Relaxed crystal structures

Ca2ScPt7As3 (I-4m2), relaxed in r2SCAN+rVV10:
{"group": "I-4m2", "cell": {"a": 4.075, "c": 28.278}, "sites": [["Ca", "4e", 0, 0, 0.1656], ["Sc", "2a", 0, 0, 0], ["Pt", "2b", 0, 0, 0.5], ["Pt", "4e", 0, 0, 0.2956], ["Pt", "4f", 0, 0.5, 0.0685], ["Pt", "4f", 0, 0.5, 0.5699], ["As", "2c", 0, 0.5, 0.25], ["As", "4e", 0, 0, 0.3794]]}

ScPt6Sb (P4/mmm), relaxed in r2SCAN+rVV10:
{"group": "P4/mmm", "cell": {"a": 3.984, "c": 8.057}, "sites": [["Sc", "1a", 0, 0, 0], ["Pt", "1c", 0.5, 0.5, 0], ["Pt", "1d", 0.5, 0.5, 0.5], ["Pt", "4i", 0, 0.5, 0.2451], ["Sb", "1b", 0, 0, 0.5]]}

Sc2Pt9Sb (P4/mmm), relaxed in r2SCAN+rVV10:
{"group": "P4/mmm", "cell": {"a": 3.972, "c": 12.046}, "sites": [["Sc", "2g", 0, 0, 0.3381], ["Pt", "1c", 0.5, 0.5, 0], ["Pt", "2e", 0, 0.5, 0.5], ["Pt", "2h", 0.5, 0.5, 0.3348], ["Pt", "4i", 0, 0.5, 0.1714], ["Sb", "1a", 0, 0, 0]]}

ScPt6Sb (P4/mmm), relaxed in r2SCAN:
{"group": "P4/mmm", "cell": {"a": 3.999, "c": 8.092}, "sites": [["Sc", "1a", 0, 0, 0], ["Pt", "1c", 0.5, 0.5, 0], ["Pt", "1d", 0.5, 0.5, 0.5], ["Pt", "4i", 0, 0.5, 0.2449], ["Sb", "1b", 0, 0, 0.5]]}

LiSc3Pt4 (P4/mmm), relaxed in r2SCAN+rVV10:
{"group": "P4/mmm", "cell": {"a": 3.327, "c": 11.826}, "sites": [["Li", "1a", 0, 0, 0], ["Sc", "1b", 0, 0, 0.5], ["Sc", "2g", 0, 0, 0.233], ["Pt", "2h", 0.5, 0.5, 0.1144], ["Pt", "2h", 0.5, 0.5, 0.3703]]}

LiSc3Pt4 (Im-3m), relaxed in r2SCAN+rVV10:
{"group": "Im-3m", "cell": {"a": 6.418}, "sites": [["Li", "2a", 0, 0, 0], ["Sc", "6b", 0, 0.5, 0.5], ["Pt", "8c", 0.25, 0.25, 0.25]]}
